Relaxed surfaces of ThRu2Al10 (Cmcm)

Miller indices refer to the conventional cell with roughly a = 9.1 Å, b = 10.3 Å, c = 9.1 Å. A slab's termination, or an adsorbate's site, needn't be the most stable one. Unless it was free, the lattice is the bulk crystal's, which may come from another functional.

A (001) slab (40 Al, 8 Ru and 4 Th atoms), relaxed in r2SCAN with the first 26 atoms held:
52
Lattice="6.8522 0 0 -0.8906 6.7941 0 0 0 32.5403" pbc="T T F"
Al 3.116 1.503 12.378
Al 0.595 2.752 12.378
Al 4.877 3.509 12.378
Al 3.311 5.846 12.378
Th 0.087 5.936 12.378
Al 5.615 1.085 13.727
Al 2.036 4.226 14.209
Ru 3.426 0 14.661
Al 1.352 1.541 14.661
Ru -0.445 3.397 14.661
Al 4.61 5.253 14.661
Al 3.926 2.568 15.114
Al 0.346 5.709 15.595
Al 2.651 0.948 16.945
Th 5.875 0.858 16.945
Al 1.085 3.285 16.945
Al 5.367 4.042 16.945
Al 2.845 5.291 16.945
Al 0.346 5.709 18.295
Al 3.926 2.568 18.776
Ru 3.426 0 19.229
Al 1.352 1.541 19.229
Ru -0.445 3.397 19.229
Al 4.61 5.253 19.229
Al 2.036 4.226 19.681
Al 5.615 1.085 20.163
Al 2.658 0.944 7.696
Al 5.371 4.036 7.696
Th 5.885 0.849 7.853
Al 1.1 3.28 7.897
Al 2.852 5.277 7.897
Al 0.341 5.713 9.049
Al 3.912 2.58 9.563
Al 1.355 1.514 10.073
Ru -0.443 3.402 10.143
Al 4.637 5.254 10.073
Ru 2.531 6.791 10.143
Al 2.019 4.241 10.527
Al 5.588 1.11 11.025
Al 3.096 1.504 21.512
Al 0.579 2.722 21.523
Al 4.873 3.529 21.512
Al 3.337 5.866 21.523
Th 0.069 5.952 21.485
Al 5.725 0.989 23.066
Al 2.024 4.236 23.428
Ru -0.454 3.496 23.646
Ru 2.436 6.789 23.646
Al 1.401 1.654 23.948
Al 4.504 5.19 23.948
Al 3.995 2.507 24.089
Al 0.291 5.758 24.573

A (100) slab (60 Al, 12 Ru and 6 Th atoms), relaxed in r2SCAN with the first 26 atoms held:
78
Lattice="9.1351 0 0 0 10.301 0 0 0 27.8438" pbc="T T F"
Al 2.284 1.351 12.329
Al 6.851 8.95 12.329
Al 0 5.15 13.045
Al 4.568 5.15 13.045
Al 6.851 1.368 13.054
Al 2.284 8.933 13.054
Ru 0 2.575 13.255
Ru 4.568 2.575 13.255
Ru 0 7.726 13.255
Ru 4.568 7.726 13.255
Al 0 0 13.465
Al 4.568 0 13.465
Al 2.284 3.783 13.456
Al 6.851 6.518 13.456
Al 6.851 3.799 14.18
Al 2.284 6.502 14.18
Th 2.284 1.3 15.514
Al 5.502 1.645 15.514
Al 8.201 1.645 15.514
Al 0.452 3.893 15.514
Al 4.115 3.893 15.514
Al 5.02 6.408 15.514
Al 8.683 6.408 15.514
Al 0.934 8.656 15.514
Al 3.634 8.656 15.514
Th 6.851 9.001 15.514
Al 6.851 3.733 7.954
Al 2.284 6.568 7.954
Al 2.284 3.705 8.37
Al 6.851 6.596 8.37
Al 0 0 8.543
Al 4.568 0 8.543
Al 0 5.15 8.681
Al 4.568 5.15 8.681
Al 6.851 1.349 8.93
Ru 4.652 2.613 8.861
Ru 9.051 2.613 8.861
Ru 0.084 7.688 8.861
Ru 4.484 7.688 8.861
Al 2.284 8.952 8.93
Al 2.284 1.362 9.469
Al 6.851 8.939 9.469
Al 5.011 1.26 11.005
Al 8.691 1.26 11.005
Al 0.932 3.514 10.955
Al 3.635 3.514 10.955
Th 6.851 3.861 11.046
Th 2.284 6.44 11.046
Al 5.5 6.787 10.955
Al 8.203 6.787 10.955
Al 0.444 9.041 11.005
Al 4.124 9.041 11.005
Al 6.851 3.806 16.84
Al 2.284 6.495 16.84
Al 0 0 17.6
Al 4.568 0 17.6
Al 2.284 3.748 17.624
Al 6.851 6.553 17.624
Ru 4.579 2.576 17.739
Ru 9.124 2.576 17.739
Ru 0.011 7.725 17.739
Ru 4.556 7.725 17.739
Al 6.851 1.372 17.95
Al 2.284 8.928 17.95
Al 0 5.15 18.039
Al 4.568 5.15 18.039
Al 2.284 1.324 18.799
Al 6.851 8.977 18.799
Th 6.851 3.898 19.963
Th 2.284 6.403 19.963
Al 5.193 1.193 20.078
Al 8.509 1.193 20.078
Al 0.93 3.389 20.107
Al 3.637 3.389 20.107
Al 5.498 6.912 20.107
Al 8.205 6.912 20.107
Al 0.626 9.108 20.078
Al 3.942 9.108 20.078

A (010) slab (40 Al, 8 Ru and 4 Th atoms), relaxed in r2SCAN:
52
Lattice="9.0388 0 0 0 9.1351 0 0 0 25.921" pbc="T T F"
Al 2.083 0.21 7.948
Al 6.955 4.358 7.948
Al 4.521 5.012 9.031
Al 4.518 8.69 9.031
Al 5.867 2.228 9.092
Th 0 2.284 9.067
Al 3.172 2.34 9.092
Al 9.031 5.487 9.237
Al 2.491 6.839 9.184
Al 6.548 6.864 9.184
Al 0.008 8.215 9.237
Ru 6.809 0.022 10.345
Ru 2.23 4.545 10.345
Ru 6.707 4.675 10.585
Ru 2.332 9.028 10.585
Al 4.527 0.935 11.264
Al 4.511 3.632 11.264
Al 2.033 2.24 11.535
Al 7.006 2.328 11.535
Al 0.025 0.327 11.617
Al 9.013 4.241 11.617
Al 1.335 6.849 11.592
Al 7.704 6.853 11.592
Th 4.519 6.851 11.711
Al 6.616 0.013 12.87
Al 2.423 4.555 12.87
Al 6.616 4.58 13.051
Al 2.423 9.122 13.051
Th 4.519 2.284 14.21
Al 1.335 2.282 14.329
Al 7.704 2.286 14.329
Al 0.025 4.894 14.304
Al 9.013 8.808 14.304
Al 2.033 6.808 14.386
Al 7.006 6.895 14.386
Al 4.527 5.503 14.657
Al 4.511 8.2 14.657
Ru 6.707 0.107 15.336
Ru 2.332 4.46 15.336
Ru 6.809 4.59 15.576
Ru 2.23 9.113 15.576
Al 9.031 0.92 16.684
Al 2.491 2.271 16.737
Al 6.548 2.296 16.737
Al 0.008 3.648 16.684
Al 5.867 6.796 16.829
Al 3.172 6.907 16.829
Al 4.521 0.445 16.89
Al 4.518 4.123 16.89
Th 0 6.851 16.854
Al 2.083 4.777 17.973
Al 6.955 8.925 17.973

A (021) slab (60 Al, 12 Ru and 6 Th atoms), relaxed in r2SCAN with the first 29 atoms held:
78
Lattice="9.0388 0 0 -4.5194 10.487 0 0 0 29.1328" pbc="T T F"
Al 0 1.622 12.248
Al 4.519 1.012 12.35
Al 0 6.285 12.297
Al 4.519 6.514 12.871
Al 2.05 0 13.223
Al 6.989 0 13.223
Al 2.461 2.661 13.153
Al 6.578 2.661 13.153
Ru -2.26 5.244 13.223
Ru 2.26 5.244 13.223
Al -2.059 7.826 13.292
Al 2.059 7.826 13.292
Al 0 3.973 13.574
Al 4.519 4.202 14.149
Al 0 9.475 14.095
Al 4.519 8.865 14.197
Al 3.185 6.632 15.41
Al 5.854 6.632 15.41
Al 3.185 1.326 15.521
Al 5.854 1.326 15.521
Th 0 1.351 15.477
Al 2.05 3.979 15.466
Al 6.989 3.979 15.466
Th 0 6.607 15.455
Ru -2.26 9.222 15.466
Ru 2.26 9.222 15.466
Al 0 9.579 16.735
Al 4.519 3.755 16.783
Al 4.519 8.969 16.836
Al 4.519 8.817 8.007
Al 0 8.999 8.483
Al 2.29 5.216 8.573
Al 6.749 5.216 8.573
Al 2.391 2.603 8.782
Al 6.648 2.603 8.782
Al -2.437 10.311 8.773
Al 2.437 10.311 8.773
Ru -2.282 7.791 8.917
Ru 2.282 7.791 8.917
Al 4.519 6.493 9.062
Al 0 1.455 9.529
Al 0 6.617 9.522
Al 4.519 0.965 9.62
Th 4.519 3.886 10.934
Al -1.344 9.203 10.944
Al 1.344 9.203 10.944
Ru 2.234 1.265 11.028
Ru 6.805 1.265 11.028
Al -1.331 3.886 11.029
Al 1.331 3.886 11.029
Al -2.453 6.476 10.985
Al 2.453 6.476 10.985
Th 4.519 9.157 11.043
Al 0 3.946 17.376
Ru 2.244 2.698 17.639
Ru 6.795 2.698 17.639
Al 2.078 0.146 17.665
Al 6.96 0.146 17.665
Al -2.061 7.961 17.7
Al 2.061 7.961 17.7
Al 2.423 5.25 17.822
Al 6.616 5.25 17.822
Al 4.519 1.459 18.108
Al 4.519 6.805 18.397
Al 0 6.36 18.572
Al 0 1.664 18.738
Th 4.519 4.027 19.95
Ru -2.246 6.717 19.877
Ru 2.246 6.717 19.877
Th 0 9.313 19.899
Al -1.353 4.063 19.962
Al 1.353 4.063 19.962
Al -3.168 9.22 19.99
Al 3.168 9.22 19.99
Al 2.44 1.471 20.07
Al 6.599 1.471 20.07
Al 4.519 7.093 20.991
Al 0 6.275 21.099

A (001) slab (80 Al, 16 Ru and 8 Th atoms), relaxed in r2SCAN:
104
Lattice="6.8522 0 0 1.7812 13.5881 0 0 0 33.8902" pbc="T T F"
Al 1.459 4.056 7.732
Al 4.327 0.874 7.77
Th 0.964 0.938 7.915
Al 5.768 3.274 7.967
Al 3.925 5.174 8.184
Al 6.466 5.703 9.125
Al 7.481 12.528 9.082
Al 2.961 2.626 9.595
Al 3.736 9.301 9.752
Al 6.327 8.415 9.923
Al 3.184 11.982 9.919
Ru 3.427 0.031 10.111
Al 5.551 1.5 10.098
Al 2.158 5.318 10.112
Ru 0.466 3.421 10.213
Ru 4.365 6.779 10.174
Ru 8.174 10.291 10.251
Al 5.731 11.066 10.383
Al 4.836 4.214 10.664
Al 2.017 7.857 10.875
Al 1.286 1.106 11.02
Al 4.448 12.62 12.341
Al 3.759 1.485 12.367
Al 6.303 2.724 12.4
Al 2.007 3.527 12.385
Al 3.518 5.903 12.375
Th 6.774 5.959 12.37
Al 4.636 8.313 12.373
Al 7.128 9.542 12.357
Al 2.86 10.306 12.373
Th 7.688 12.715 12.354
Al 1.264 1.079 13.726
Al 2.126 7.898 13.703
Al 4.799 4.217 14.158
Al 5.702 11.02 14.198
Al 6.379 8.341 14.641
Al 3.147 12.027 14.632
Al 5.489 1.532 14.652
Ru 7.292 3.384 14.676
Al 2.242 5.243 14.657
Ru 4.306 6.793 14.673
Ru 1.336 10.187 14.672
Ru 5.199 13.582 14.682
Al 2.931 2.568 15.127
Al 3.816 9.358 15.119
Al 6.479 5.684 15.59
Al 7.384 12.488 15.591
Al 4.195 0.936 16.948
Al 5.762 3.272 16.948
Al 1.476 4.036 16.947
Al 3.998 5.281 16.949
Th 1.859 7.638 16.939
Al 5.086 7.73 16.942
Al 6.652 10.066 16.943
Al 2.366 10.83 16.943
Al 4.889 12.075 16.941
Th 0.969 0.844 16.952
Al 6.494 5.694 18.299
Al 7.369 12.479 18.301
Al 2.925 2.564 18.771
Al 3.822 9.362 18.764
Ru 3.415 -0.001 19.217
Al 5.488 1.547 19.249
Ru 0.445 3.393 19.218
Ru 4.308 6.788 19.208
Al 6.379 8.327 19.238
Ru 8.183 10.178 19.214
Al 3.133 12.038 19.233
Al 2.256 5.233 19.258
Al 4.811 4.226 19.692
Al 5.69 11.011 19.732
Al 1.235 1.104 20.187
Al 2.154 7.873 20.164
Al 3.745 1.519 21.517
Al 6.237 2.748 21.533
Al 1.97 3.512 21.517
Al 3.557 5.826 21.549
Th 6.798 5.921 21.536
Al 4.65 8.279 21.523
Al 7.194 9.519 21.49
Al 2.897 10.321 21.506
Al 4.409 12.698 21.515
Th 7.664 12.753 21.52
Al 2.177 7.9 22.871
Al 1.127 1.063 23.015
Al 5.727 11.008 23.226
Al 4.841 4.272 23.507
Ru 7.283 3.497 23.64
Ru 1.356 10.215 23.677
Ru 5.255 13.573 23.716
Ru 4.318 6.825 23.779
Al 6.441 8.294 23.792
Al 3.049 12.112 23.778
Al 5.436 1.621 23.968
Al 2.293 5.188 23.971
Al 2.845 2.507 24.138
Al 3.852 9.42 24.295
Al 6.59 5.734 24.808
Al 7.357 12.497 24.765
Al 4.816 11.968 25.706
Al 6.659 10.068 25.923
Th 1.855 7.732 25.975
Al 5.217 7.668 26.12
Al 2.35 10.85 26.158
